Relaxed point defects in SbAs3Te6 (P21/m)

Each is one defect in a periodic cell, named by the atoms that it adds and removes. Nearby atoms may have rearranged, and its site needn't be the most stable one. Unless it was free, the lattice is the bulk crystal's, which may come from another functional.

One interstitial H atom (As18HSb6Te36, charge +1), loosely relaxed in r2SCAN+rVV10:
61
Lattice="12.1358 0 -0.0988 0 12.2386 0 -3.7099 0 12.6733" pbc="T T T"
Te 10.463 3.051 0.17
Te 10.449 7.147 0.174
Te 10.457 11.248 0.17
As 7.448 3.239 0.456
As 7.478 11.223 0.525
As 7.497 7.204 0.683
Te 4.8 3.138 1.25
Te 4.792 7.2 1.301
Te 4.805 11.286 1.275
As 10.609 1.058 1.946
As 10.537 5.129 1.983
As 10.549 9.206 1.978
Te 7.991 5.077 2.643
Te 8.004 9.168 2.679
Te 8.045 1.095 2.778
H 8.236 11.761 3.374
Te 2.038 1.029 3.665
Te 2.009 5.116 3.655
Te 2.029 9.157 3.657
Te 10.768 7.089 4.539
As 3.678 7.129 4.637
Te -1.323 3.024 4.67
As 3.695 3.055 4.655
Te -1.281 11.158 4.664
As 3.71 11.23 4.679
Te 5.748 1.049 5.567
Te 5.814 5.123 5.572
Te 5.786 9.213 5.578
Sb 0.304 0.992 5.982
Sb 0.258 5.069 5.957
Sb 0.293 9.125 5.96
Sb 8.153 3.13 6.707
Sb 8.147 7.212 6.671
Sb 8.139 11.279 6.739
Te 2.633 3.066 7.053
Te 2.664 7.133 7.061
Te 2.61 11.207 7.066
As 4.721 1.056 7.997
As 4.741 5.138 7.96
Te 9.734 5.186 8.009
As 4.705 9.182 7.968
Te 9.748 9.253 8.02
Te -2.368 1.102 8.123
Te 6.377 3.07 8.991
Te 6.383 7.167 8.984
Te 6.366 11.253 9.002
Te 0.359 3.124 9.946
Te 0.374 7.208 9.946
Te 0.365 11.263 9.948
As -2.165 3.062 10.672
As -2.158 7.177 10.693
As -2.159 11.246 10.682
Te 3.584 1.006 11.278
Te 3.565 5.138 11.292
Te 3.58 9.198 11.354
As 0.863 1.046 11.95
As 0.798 5.153 11.961
As 0.828 9.209 11.992
Te -2.001 1.053 12.487
Te -2.013 5.131 12.487
Te -2.023 9.216 12.5

One interstitial H atom (As18HSb6Te36, charge -1), loosely relaxed in r2SCAN+rVV10:
61
Lattice="12.1358 0 -0.0988 0 12.2386 0 -3.7099 0 12.6733" pbc="T T T"
Te 10.5 7.122 0.146
Te 10.54 11.191 0.13
Te 10.517 3.031 0.163
As 7.586 11.216 0.457
As 7.564 3.039 0.573
As 7.554 7.16 0.553
Te 4.885 11.239 0.993
Te 4.853 3.055 1.165
Te 4.842 7.178 1.17
As 10.556 0.995 1.966
As 10.553 5.1 1.954
As 10.559 9.189 1.956
Te 7.996 0.989 2.581
Te 8.009 5.069 2.608
Te 8 9.155 2.573
H 4.565 11.106 3.355
Te 2.086 0.89 3.622
Te 2.036 5.03 3.612
Te 2.079 9.169 3.638
Te -1.297 2.906 4.641
As 3.724 2.973 4.624
Te -1.291 7.082 4.634
As 3.704 7.054 4.624
Te -1.349 11.119 4.635
As 3.824 11.126 4.689
Te 5.727 0.934 5.536
Te 5.743 9.162 5.548
Te 5.763 5.051 5.555
Sb 0.376 0.891 5.923
Sb 0.274 4.997 5.905
Sb 0.365 9.12 5.934
Sb 8.122 3.051 6.724
Sb 8.157 7.15 6.671
Sb 8.124 11.227 6.691
Te 2.608 2.966 7.003
Te 2.614 7.086 7.006
Te 2.58 11.152 7.585
As 4.556 0.837 7.932
Te 9.734 1.026 8.018
Te -2.353 5.115 8.035
As 4.823 5.067 8.023
As 4.603 9.246 7.957
Te 9.721 9.2 8.001
Te 6.402 3.048 8.997
Te 6.425 7.069 8.962
Te 6.335 11.178 8.986
Te 0.363 3.122 9.812
Te 0.357 7.113 9.811
Te 0.157 11.22 9.815
As -2.12 3.05 10.663
As -2.126 7.113 10.656
As -2.274 11.217 10.807
Te 3.634 1.01 11.202
Te 3.637 5.065 11.243
Te 3.636 9.118 11.217
As 0.898 0.998 11.781
As 0.889 9.138 11.803
As 0.933 5.076 11.863
Te -1.945 1.061 12.524
Te -1.96 5.09 12.462
Te -1.946 9.121 12.514

One interstitial H atom (As18HSb6Te36, atomic moments summing to 0.6 μB), loosely relaxed in r2SCAN+rVV10:
61
Lattice="12.1358 0 -0.0988 0 12.2386 0 -3.7099 0 12.6733" pbc="T T T"
Te 10.505 3.029 0.136
Te 10.496 7.11 0.132
Te 10.524 11.182 0.121
As 7.596 11.204 0.509
As 7.573 3.047 0.569
As 7.567 7.121 0.559
Te 4.884 11.223 1.073
Te 4.86 3.05 1.199
Te 4.853 7.146 1.195
As 10.577 0.991 1.935
As 10.579 5.083 1.938
As 10.58 9.168 1.939
Te 8.026 0.965 2.581
Te 8.029 5.038 2.602
Te 8.029 9.142 2.584
H 4.523 11.166 3.354
Te 2.066 0.911 3.637
Te 2.018 5.047 3.62
Te 2.068 9.177 3.66
Te -1.324 2.93 4.616
As 3.7 2.986 4.614
Te -1.319 7.068 4.613
As 3.691 7.072 4.627
Te -1.345 11.12 4.636
As 3.782 11.159 4.714
Te 5.732 0.962 5.538
Te 5.781 5.068 5.539
Te 5.729 9.174 5.55
Sb 0.317 0.904 5.933
Sb 0.244 5.006 5.902
Sb 0.326 9.124 5.95
Sb 8.141 3.056 6.679
Sb 8.151 7.16 6.659
Sb 8.118 11.226 6.7
Te 2.627 2.998 7.008
Te 2.628 7.081 7.026
Te 2.5 11.165 7.423
As 4.631 0.95 7.954
Te 9.741 1.028 7.997
As 4.769 5.085 7.968
Te 9.74 5.121 7.957
As 4.616 9.211 7.963
Te 9.729 9.208 7.999
Te 6.382 7.118 8.941
Te 6.374 3.016 8.952
Te 6.34 11.193 8.988
Te 0.374 3.083 9.848
Te 0.351 7.112 9.846
Te 0.3 11.217 9.842
As -2.124 3.029 10.667
As -2.142 7.106 10.679
As -2.195 11.186 10.735
Te 3.648 0.988 11.213
Te 3.639 9.099 11.227
Te 3.634 5.053 11.253
As 0.936 1.027 11.823
As 0.923 9.099 11.837
As 0.928 5.06 11.909
Te -1.948 1.018 12.488
Te -1.961 5.069 12.473
Te -1.956 9.132 12.494

One interstitial Cu atom (As18CuSb6Te36, charge +1), loosely relaxed in r2SCAN+rVV10:
61
Lattice="12.1358 0 -0.0988 0 12.2386 0 -3.7099 0 12.6733" pbc="T T T"
Te 10.375 3.06 0.106
Te 10.374 7.124 0.115
Te 10.373 11.232 0.115
As 7.532 3.068 0.63
As 7.495 7.117 0.735
As 7.504 11.26 0.723
Cu 3.714 9.187 0.894
Te 4.778 3.075 1.289
Te 4.809 6.973 1.514
Te 4.807 11.409 1.494
As 10.562 1.038 1.917
As 10.561 5.104 1.921
As 10.535 9.187 1.908
Te 8.051 0.981 2.692
Te 8.045 5.102 2.684
Te 8.029 9.155 2.704
Te 2.076 1.005 3.602
Te 2.072 5.092 3.606
Te 2.105 9.163 3.575
Te -1.283 2.996 4.581
As 3.725 3.037 4.643
Te -1.276 7.077 4.582
As 3.742 7.107 4.602
Te -1.267 11.15 4.575
As 3.748 11.216 4.609
Te 5.797 1.031 5.547
Te 5.806 5.112 5.543
Te 5.822 9.194 5.518
Sb 0.341 0.961 5.891
Sb 0.337 5.05 5.892
Sb 0.339 9.127 5.897
Sb 8.155 3.111 6.638
Sb 8.189 7.193 6.605
Sb 8.19 11.261 6.609
Te 2.661 3.047 7.041
Te 2.671 7.128 7.035
Te 2.661 11.192 7.023
As 4.736 5.136 7.94
As 4.762 9.194 7.925
As 4.749 1.025 7.954
Te -2.335 1.078 8.031
Te -2.351 5.151 8.042
Te -2.333 9.234 8.018
Te 6.414 3.065 8.933
Te 6.429 7.158 8.914
Te 6.436 11.228 8.922
Te 0.356 7.083 9.851
Te 0.392 11.3 9.868
Te 0.382 3.085 9.96
As -2.172 3.058 10.607
As -2.186 7.084 10.605
As -2.171 11.268 10.583
Te 3.651 9.162 11.28
Te 3.542 1.003 11.372
Te 3.539 5.07 11.368
As 1.024 9.174 11.427
As 0.84 5.042 12.048
As 0.838 1.066 12.054
Te -2.134 1.024 12.417
Te -2.137 5.097 12.428
Te -2.241 9.194 12.373

One interstitial Cu atom (As18CuSb6Te36, charge +3), relaxed in r2SCAN+rVV10:
61
Lattice="12.1358 0 -0.0988 0 12.2386 0 -3.7099 0 12.6733" pbc="T T T"
Te 10.415 3.04 0.107
Te 10.412 7.126 0.083
Te 10.429 11.217 0.083
As 7.5 11.291 0.62
As 7.516 7.058 0.709
As 7.533 3.047 0.756
Te 4.805 3.083 1.319
Te 4.824 7.173 1.327
Te 4.818 11.278 1.293
As 10.624 9.178 1.827
As 10.582 0.994 1.893
As 10.58 5.088 1.885
Te 8.092 1.007 2.743
Te 8.09 5.082 2.758
Te 8.189 9.182 2.883
Te 2.11 9.179 3.536
Te 1.958 0.989 3.587
Te 1.991 5.065 3.591
Te -1.149 7.082 4.436
Te -1.279 11.151 4.523
Te -1.339 3.003 4.576
As 3.582 3.033 4.559
As 3.7 7.071 4.59
As 3.703 11.268 4.58
Cu 9.439 8.995 5.181
Te 5.723 1.044 5.543
Te 5.693 5.035 5.542
Te 5.678 9.187 5.59
Sb 0.503 9.147 5.846
Sb 0.251 1.011 5.949
Sb 0.254 5.044 5.952
Sb 8.225 3.088 6.615
Sb 7.919 7.107 6.575
Sb 7.993 11.307 6.676
Te 2.556 3.046 7.001
Te 2.608 7.114 7
Te 2.616 11.238 6.992
Te 9.696 9.201 7.79
Te 9.773 1.058 7.947
Te 9.75 5.196 7.881
As 4.727 1.093 7.97
As 4.722 5.075 7.979
As 4.613 9.208 8.001
Te 6.415 3.077 8.937
Te 6.342 7.144 8.968
Te 6.319 11.252 8.994
Te 0.496 3.128 9.95
Te 0.439 11.251 9.931
Te 0.445 7.19 9.954
As -2.07 3.092 10.569
As -2.102 7.159 10.619
As -2.096 11.231 10.618
Te 3.594 0.999 11.399
Te 3.602 5.125 11.427
Te 3.599 9.169 11.404
As 0.869 1.044 11.986
As 0.882 5.112 12.026
As 0.894 9.18 12
Te -2.044 1.035 12.381
Te -2.043 5.111 12.399
Te -2.039 9.184 12.43

One interstitial Cu atom (As18CuSb6Te36, charge -1), loosely relaxed in r2SCAN+rVV10:
61
Lattice="12.1358 0 -0.0988 0 12.2386 0 -3.7099 0 12.6733" pbc="T T T"
Te 10.449 7.147 0.112
Te 10.477 11.219 0.114
Te 10.486 3.061 0.158
As 7.542 3.062 0.628
As 7.576 7.172 0.622
As 7.595 11.237 0.586
Te 4.83 3.068 1.219
Te 4.827 7.188 1.309
Te 4.847 11.26 1.276
As 10.658 9.182 1.859
As 10.557 1.037 1.977
As 10.544 5.093 1.96
Te 8.012 0.998 2.633
Te 8.025 5.093 2.675
Te 8.102 9.201 2.672
Cu 5.293 9.238 2.831
Te 2.014 0.978 3.62
Te 2.011 5.037 3.601
Te 2.07 9.157 3.644
Te 10.736 2.984 4.53
As 3.839 11.025 4.549
As 3.633 3.012 4.578
Te -1.285 7.108 4.641
Te -1.321 11.155 4.625
As 3.741 7.148 4.67
Te 5.657 9.126 5.448
Te 5.837 1 5.53
Te 5.769 5.117 5.56
Sb 0.273 0.967 5.894
Sb 0.3 5.043 5.912
Sb 0.316 9.129 5.993
Sb 8.101 11.255 6.607
Sb 8.056 3.104 6.677
Sb 8.136 7.175 6.687
Te 2.647 3.033 7.013
Te 2.57 7.134 7.067
Te 2.698 11.197 7.098
As 4.683 0.987 7.906
Te 9.667 1.044 7.957
As 4.732 5.138 7.983
Te 9.743 5.163 7.981
Te 9.73 9.229 7.972
As 4.497 9.29 8.125
Te 6.321 11.174 8.929
Te 6.344 3.074 8.996
Te 6.351 7.176 8.956
Te 0.343 3.092 9.89
Te 0.396 7.175 9.929
Te 0.338 11.22 9.903
As -2.14 7.152 10.627
As -2.178 3.069 10.67
As -2.171 11.234 10.698
Te 3.607 1.013 11.276
Te 3.603 5.102 11.316
Te 3.608 9.159 11.278
As 0.888 1.051 11.863
As 0.894 5.059 11.884
As 0.875 9.183 11.922
Te -2.043 5.122 12.439
Te -2.009 1.03 12.483
Te -2.005 9.188 12.47

One interstitial Cu atom (As18CuSb6Te36, atomic moments summing to 0.5 μB), loosely relaxed in r2SCAN+rVV10:
61
Lattice="12.1358 0 -0.0988 0 12.2386 0 -3.7099 0 12.6733" pbc="T T T"
Te 10.461 3.062 0.114
Te 10.453 7.14 0.085
Te 10.466 11.22 0.083
As 7.552 3.074 0.628
As 7.582 7.153 0.629
As 7.586 11.245 0.61
Te 4.834 3.082 1.252
Te 4.837 7.176 1.334
Te 4.849 11.247 1.333
As 10.66 9.189 1.834
As 10.574 1.036 1.925
As 10.565 5.1 1.918
Te 8.05 0.991 2.645
Te 8.044 5.106 2.657
Te 8.117 9.179 2.671
Cu 5.336 9.223 2.84
Te 2.006 0.992 3.628
Te 2.006 5.06 3.624
Te 2.049 9.152 3.648
Te 10.747 2.983 4.504
As 3.647 3.023 4.606
Te -1.315 7.085 4.611
Te -1.329 11.147 4.606
As 3.715 11.135 4.632
As 3.689 7.113 4.682
Te 5.796 1.019 5.531
Te 5.769 5.108 5.55
Te 5.723 9.158 5.455
Sb 0.246 0.958 5.914
Sb 0.254 5.032 5.918
Sb 0.271 9.119 5.966
Sb 8.125 7.185 6.63
Sb 8.102 11.255 6.604
Sb 8.09 3.105 6.667
Te 2.642 3.038 7.028
Te 2.576 7.109 7.083
Te 2.635 11.203 7.075
As 4.695 1.011 7.92
Te 9.695 1.052 7.966
As 4.711 5.114 7.959
Te 9.727 5.167 7.972
Te 9.731 9.233 7.95
As 4.593 9.211 8.077
Te 6.356 7.175 8.928
Te 6.342 11.179 8.925
Te 6.359 3.063 8.972
Te 0.378 3.077 9.931
Te 0.382 11.227 9.936
Te 0.404 7.183 9.951
As -2.134 7.154 10.649
As -2.178 3.066 10.662
As -2.141 11.225 10.678
Te 3.593 1.013 11.305
Te 3.6 5.088 11.319
Te 3.612 9.166 11.269
As 0.882 1.089 11.9
As 0.887 5.044 11.908
As 0.888 9.185 11.941
Te -2.047 5.114 12.448
Te -2.042 1.039 12.467
Te -2.009 9.19 12.474

One interstitial Cu atom (As18CuSb6Te36, charge +2, atomic moments summing to 0.7 μB), relaxed in r2SCAN+rVV10:
61
Lattice="12.1358 0 -0.0988 0 12.2386 0 -3.7099 0 12.6733" pbc="T T T"
Te 10.412 3.04 0.111
Te 10.418 7.121 0.086
Te 10.422 11.225 0.095
As 7.508 11.301 0.646
As 7.527 3.064 0.747
As 7.521 7.076 0.687
Te 4.797 3.081 1.313
Te 4.822 7.169 1.315
Te 4.81 11.269 1.296
As 10.613 9.184 1.836
As 10.555 1.01 1.915
As 10.561 5.094 1.896
Te 8.052 1.005 2.727
Te 8.062 5.076 2.737
Te 8.17 9.157 2.869
Te 2.123 9.184 3.549
Te 1.964 1.001 3.607
Te 2.001 5.078 3.606
Te -1.129 7.074 4.447
Te -1.241 11.14 4.532
Te -1.313 2.997 4.595
As 3.598 3.038 4.57
As 3.709 7.077 4.595
As 3.71 11.273 4.588
Cu 9.436 8.989 5.178
Te 5.728 1.065 5.543
Te 5.718 5.056 5.537
Te 5.692 9.208 5.584
Sb 0.507 9.134 5.862
Sb 0.263 0.994 5.976
Sb 0.266 5.03 5.963
Sb 8.224 3.104 6.597
Sb 7.917 7.125 6.563
Sb 7.977 11.319 6.666
Te 2.576 3.039 7.006
Te 2.628 7.105 7.005
Te 2.623 11.228 7.001
Te 9.672 9.223 7.792
Te 9.748 1.067 7.944
Te 9.734 5.208 7.879
As 4.722 1.096 7.965
As 4.726 5.076 7.969
As 4.61 9.201 7.99
Te 6.42 3.078 8.93
Te 6.338 7.149 8.957
Te 6.316 11.254 8.984
Te 0.493 3.108 9.946
Te 0.447 7.175 9.948
Te 0.448 11.242 9.934
As -2.069 3.08 10.564
As -2.095 7.152 10.619
As -2.088 11.22 10.62
Te 3.594 0.986 11.399
Te 3.596 5.115 11.413
Te 3.606 9.161 11.393
As 0.865 1.031 11.981
As 0.873 5.107 12.008
As 0.9 9.179 11.99
Te -2.056 1.03 12.383
Te -2.054 5.108 12.399
Te -2.048 9.186 12.434

One interstitial F atom (As18FSb6Te36, charge -1), loosely relaxed in r2SCAN+rVV10:
61
Lattice="12.1358 0 -0.0988 0 12.2386 0 -3.7099 0 12.6733" pbc="T T T"
Te 10.423 3.057 0.124
Te 10.42 7.165 0.146
Te 10.429 11.187 0.137
As 7.509 3.084 0.584
As 7.486 7.186 0.567
As 7.479 11.204 0.565
Te 4.788 7.168 1.245
Te 4.82 3.108 1.266
Te 4.799 11.244 1.256
As 10.519 1.021 1.928
As 10.529 5.106 1.935
As 10.44 9.196 1.965
Te 7.856 9.195 2.516
Te 7.992 0.983 2.614
Te 8.007 5.111 2.631
Te 2.1 1.007 3.627
Te 2.08 5.03 3.645
Te 2.059 9.145 3.647
Te -1.321 2.98 4.608
As 3.815 3.052 4.67
Te -1.214 7.024 4.652
As 3.753 7.128 4.679
Te -1.234 11.193 4.651
As 3.758 11.165 4.662
F 8.806 9.073 5.224
Te 5.824 5.108 5.536
Te 5.865 0.99 5.551
Te 5.736 9.145 5.573
Sb 0.381 0.984 5.916
Sb 0.349 4.981 5.944
Sb 0.354 9.138 5.971
Sb 8.408 7.348 6.512
Sb 8.323 11.203 6.625
Sb 8.229 3.139 6.665
Te 2.747 3.024 7.066
Te 2.655 7.089 7.067
Te 2.657 11.198 7.056
As 4.809 1.018 7.956
As 4.822 5.143 7.967
As 4.808 9.145 8.026
Te -2.353 1.078 8.08
Te -2.328 5.147 8.122
Te -2.253 9.25 8.196
Te 6.473 7.139 8.942
Te 6.467 11.183 8.947
Te 6.45 3.066 8.954
Te 0.374 3.08 9.925
Te 0.366 7.165 9.925
Te 0.373 11.281 9.939
As -2.159 3.092 10.632
As -2.155 7.154 10.673
As -2.154 11.261 10.686
Te 3.565 1.062 11.25
Te 3.547 9.16 11.243
Te 3.583 5.065 11.266
As 0.883 1.06 11.941
As 0.891 5.086 11.948
As 0.847 9.184 11.934
Te -2.045 1.066 12.471
Te -2.032 5.108 12.462
Te -2.034 9.213 12.481

One interstitial F atom (As18FSb6Te36, charge +1), loosely relaxed in r2SCAN+rVV10:
61
Lattice="12.1358 0 -0.0988 0 12.2386 0 -3.7099 0 12.6733" pbc="T T T"
Te 10.425 3.045 0.056
Te 10.41 7.093 0.108
Te 10.397 11.18 0.058
As 7.573 2.983 0.6
As 7.588 7.091 0.634
As 7.51 11.164 0.64
Te 4.861 2.97 1.291
Te 4.813 11.188 1.32
Te 4.868 7.089 1.36
As 10.594 0.999 1.834
As 10.562 5.034 1.92
As 10.571 9.162 1.892
Te 8.095 0.98 2.641
Te 8.022 5.044 2.645
Te 8.058 9.123 2.647
Te 2.148 1.123 3.492
Te 2 5.285 3.592
Te 1.962 9.368 3.625
Te 10.769 7.17 4.47
Te 10.774 11.266 4.473
Te -1.305 3.07 4.574
As 3.739 3.185 4.611
As 3.569 7.32 4.591
As 3.706 11.325 4.608
Te 5.765 1.172 5.459
Te 5.637 5.337 5.458
Te 5.925 9.402 5.555
Sb 0.431 1.05 5.772
Sb 0.219 5.133 5.89
Sb 0.202 9.234 5.896
Sb 7.906 3.419 6.302
Sb 8.139 7.233 6.608
Sb 8.448 11.281 6.878
F 8.893 1.74 6.98
Te 2.617 3.161 6.99
Te 2.658 11.328 7.031
Te 2.666 7.337 7.054
As 4.752 1.166 7.881
Te 9.717 5.14 7.876
As 4.665 5.287 7.909
As 4.792 9.363 7.924
Te -2.359 9.075 8.121
Te -1.526 0.588 8.432
Te 6.435 3.227 8.778
Te 6.377 7.258 8.917
Te 6.426 11.436 8.986
Te 0.149 11.097 9.885
Te 0.464 3.061 9.987
Te 0.375 7.038 10.006
As -2.102 2.902 10.594
As -2.162 6.958 10.701
As -2.278 10.99 10.949
Te 3.583 0.942 11.318
Te 3.609 5.036 11.299
Te 3.545 9.099 11.34
As 0.909 0.982 12.043
As 0.913 4.98 11.962
As 0.898 8.934 12.131
Te -2.049 4.913 12.444
Te -2.039 0.974 12.508
Te -2.049 8.92 12.643

One interstitial F atom (As18FSb6Te36, atomic moments summing to 0.6 μB), loosely relaxed in r2SCAN+rVV10:
61
Lattice="12.1358 0 -0.0988 0 12.2386 0 -3.7099 0 12.6733" pbc="T T T"
Te 10.434 3.042 0.051
Te 10.421 7.104 0.111
Te 10.413 11.172 0.063
As 7.575 2.999 0.623
As 7.559 7.087 0.675
As 7.543 11.16 0.653
Te 4.872 2.952 1.32
Te 4.881 6.989 1.439
Te 4.828 11.177 1.364
As 10.597 1.004 1.836
As 10.587 5.041 1.913
As 10.567 9.154 1.898
Te 8.109 0.976 2.658
Te 8.063 5.046 2.669
Te 8.055 9.121 2.667
Te 2.065 1.142 3.49
Te 1.979 5.287 3.583
Te 1.941 9.378 3.612
Te 10.763 7.18 4.471
Te 10.771 11.274 4.483
Te -1.334 3.076 4.566
As 3.696 3.181 4.573
As 3.592 7.34 4.599
As 3.663 11.344 4.595
Te 5.739 1.169 5.417
Te 5.584 5.353 5.423
Te 5.793 9.38 5.514
Sb 0.387 1.061 5.811
Sb 0.228 5.137 5.877
Sb 0.219 9.241 5.902
Sb 7.921 3.459 6.216
Sb 8.126 7.267 6.609
F 8.791 1.759 6.904
Sb 8.514 11.369 6.888
Te 2.596 3.161 6.969
Te 2.613 11.343 7.023
Te 2.613 7.328 7.052
Te 9.685 5.152 7.848
As 4.769 1.171 7.854
As 4.642 5.269 7.885
As 4.746 9.367 7.913
Te -2.359 9.104 8.119
Te -1.526 0.54 8.464
Te 6.432 3.247 8.718
Te 6.336 7.264 8.905
Te 6.416 11.436 8.965
Te 0.497 3.022 9.988
Te 0.401 7.03 10.052
Te 0.395 10.948 10.077
As -2.073 2.876 10.547
As -2.143 6.974 10.736
As -2.128 11.012 10.83
Te 3.614 0.952 11.35
Te 3.603 5.038 11.326
Te 3.56 9.097 11.366
As 0.904 4.978 12.005
As 0.933 0.944 12.062
As 0.895 9.002 12.142
Te -2.051 4.898 12.436
Te -2.026 0.96 12.457
Te -2.024 8.917 12.632

One interstitial O atom (As18OSb6Te36, charge -2), loosely relaxed in r2SCAN+rVV10:
61
Lattice="12.1358 0 -0.0988 0 12.2386 0 -3.7099 0 12.6733" pbc="T T T"
Te 10.369 3.062 0.13
Te 10.349 7.155 0.141
Te 10.349 11.187 0.114
As 7.464 3.084 0.608
As 7.427 7.195 0.601
As 7.43 11.2 0.594
Te 4.78 3.106 1.324
Te 4.734 7.182 1.306
Te 4.744 11.237 1.313
As 10.483 1.022 1.925
As 10.478 5.1 1.948
As 10.403 9.188 1.961
Te 7.974 0.971 2.642
Te 7.833 9.17 2.553
Te 7.967 5.112 2.665
Te 2.054 1.04 3.599
Te 2.014 4.988 3.584
Te 2.023 9.136 3.606
Te 10.776 2.973 4.511
Te -1.195 7.057 4.625
Te -1.12 11.205 4.579
As 3.715 11.151 4.643
As 3.803 3.037 4.657
As 3.72 7.115 4.673
O 8.618 9.236 5.31
Te 5.83 0.97 5.488
Te 5.787 5.113 5.514
Te 5.546 9.11 5.513
Sb 0.435 1.047 5.949
Sb 0.391 4.968 5.932
Sb 0.444 9.129 5.991
Sb 8.627 11.014 6.273
Sb 8.56 7.491 6.363
Sb 8.33 3.127 6.674
Te 2.689 3.026 7.044
Te 2.612 11.211 7.049
Te 2.576 7.054 7.054
As 4.906 0.941 7.936
As 4.877 5.169 7.977
As 4.791 9.168 8.033
Te -2.291 1.129 8.138
Te -2.279 5.143 8.141
Te -2.137 9.276 8.231
Te 6.507 11.129 8.83
Te 6.455 3.058 8.944
Te 6.463 7.175 8.906
Te 0.449 3.086 9.979
Te 0.363 7.154 9.98
Te 0.362 11.298 9.993
As -2.14 3.079 10.462
As -2.186 7.129 10.663
As -2.19 11.273 10.679
Te 3.52 1.048 11.292
Te 3.535 5.05 11.293
Te 3.499 9.16 11.277
As 0.83 1.068 11.994
As 0.833 5.072 11.983
As 0.797 9.184 11.998
Te -2.12 1.101 12.416
Te -2.108 5.092 12.41
Te -2.099 9.208 12.471

One interstitial O atom (As18OSb6Te36), loosely relaxed in r2SCAN+rVV10:
61
Lattice="12.1358 0 -0.0988 0 12.2386 0 -3.7099 0 12.6733" pbc="T T T"
Te 10.49 6.963 0.082
Te 10.464 11.184 0.11
Te 10.494 2.938 0.185
As 7.556 6.98 0.474
As 7.535 11.216 0.545
As 7.548 3.007 0.619
Te 4.835 3.057 1.25
Te 4.861 7.13 1.221
Te 4.833 11.214 1.232
As 10.618 9.084 1.817
As 10.523 0.911 2.011
As 10.58 5.006 1.986
Te 7.936 1.017 2.56
Te 8.027 5.026 2.614
Te 8.138 9.175 2.706
Te 2.076 5.092 3.605
Te 2.046 9.32 3.599
Te 2.059 1.062 3.696
Te 10.081 10.853 4.267
Te -1.281 2.88 4.621
As 3.766 3.129 4.599
Te -1.211 7.037 4.577
As 3.677 7.19 4.648
As 3.752 11.243 4.629
Te 5.785 5.219 5.492
Te 5.804 9.188 5.534
O -0.27 11.468 5.522
Te 5.907 1.079 5.56
Sb 0.275 5.039 5.904
Sb 0.259 9.413 5.888
Sb 0.505 1.03 6.128
Sb 8.268 3.126 6.574
Sb 8.288 7.236 6.618
Sb 8.029 11.237 6.732
Te 2.566 7.202 7.021
Te 2.825 3.159 7.065
Te 2.776 11.247 7.082
Te 9.765 1.042 7.878
As 4.813 5.177 7.928
As 4.811 1.146 7.956
Te -2.279 5.184 8.035
As 4.808 9.219 7.991
Te -2.3 9.267 8.072
Te 6.491 3.185 8.933
Te 6.521 7.208 8.934
Te 6.343 11.254 9.084
Te 0.443 3.062 9.889
Te 0.407 7.142 9.903
Te 0.381 11.243 9.894
As -2.091 3.029 10.625
As -2.114 7.145 10.616
As -2.125 11.207 10.673
Te 3.598 5.09 11.243
Te 3.602 0.965 11.259
Te 3.636 9.119 11.26
As 0.894 0.978 11.924
As 0.883 5.067 11.93
As 0.926 9.12 11.926
Te -1.995 5.067 12.408
Te -1.987 1.029 12.469
Te -1.979 9.163 12.456

One interstitial O atom (As18OSb6Te36, charge -1, atomic moments summing to 0.6 μB), loosely relaxed in r2SCAN+rVV10:
61
Lattice="12.1358 0 -0.0988 0 12.2386 0 -3.7099 0 12.6733" pbc="T T T"
Te 10.469 3.037 0.223
Te 10.473 7.126 0.222
Te 10.488 11.203 0.232
As 7.5 3.072 0.635
As 7.518 7.147 0.59
As 7.517 11.238 0.588
Te 4.812 7.196 1.235
Te 4.823 11.277 1.206
Te 4.798 3.107 1.253
As 10.489 5.073 2.032
As 10.448 9.178 2.022
As 10.489 1.037 2.057
Te 7.927 0.977 2.645
Te 7.942 5.083 2.669
Te 7.899 9.168 2.652
Te 1.592 9.012 3.526
Te 1.949 0.886 3.569
Te 1.798 4.782 3.553
As 3.6 10.582 4.391
As 3.53 2.948 4.503
As 3.486 7.19 4.455
Te 10.652 2.92 4.623
Te 10.739 7.009 4.625
Te 10.678 11.142 4.638
O 4.449 8.83 4.653
Te 5.786 5.295 5.517
Te 5.979 1.103 5.598
Te 6.351 9.512 5.707
Sb 0.33 0.922 5.914
Sb 0.281 4.972 5.976
Sb 0.142 9.088 6.092
Sb 8.089 3.172 6.699
Sb 8.173 7.181 6.757
Sb 8.266 11.421 6.82
Te 2.524 7.1 6.927
Te 2.704 11.077 6.854
Te 2.658 3 6.997
As 4.771 1.128 7.912
As 4.681 5.225 7.894
As 4.93 9.362 7.978
Te -2.302 1.296 8.238
Te -2.368 5.183 8.235
Te -2.354 9.267 8.201
Te 6.294 3.14 9.005
Te 6.368 7.141 9.031
Te 6.423 11.285 9.112
Te 0.391 3.135 9.894
Te 0.407 7.178 9.904
Te 0.434 11.292 9.873
As -2.121 3.109 10.663
As -2.111 7.153 10.673
As -2.092 11.276 10.653
Te 3.591 1.025 11.294
Te 3.583 5.088 11.324
Te 3.612 9.147 11.271
As 0.879 1.037 11.899
As 0.889 9.2 11.908
As 0.854 5.142 11.959
Te -2.013 1.053 12.464
Te -2.005 5.202 12.521
Te -1.982 9.267 12.455
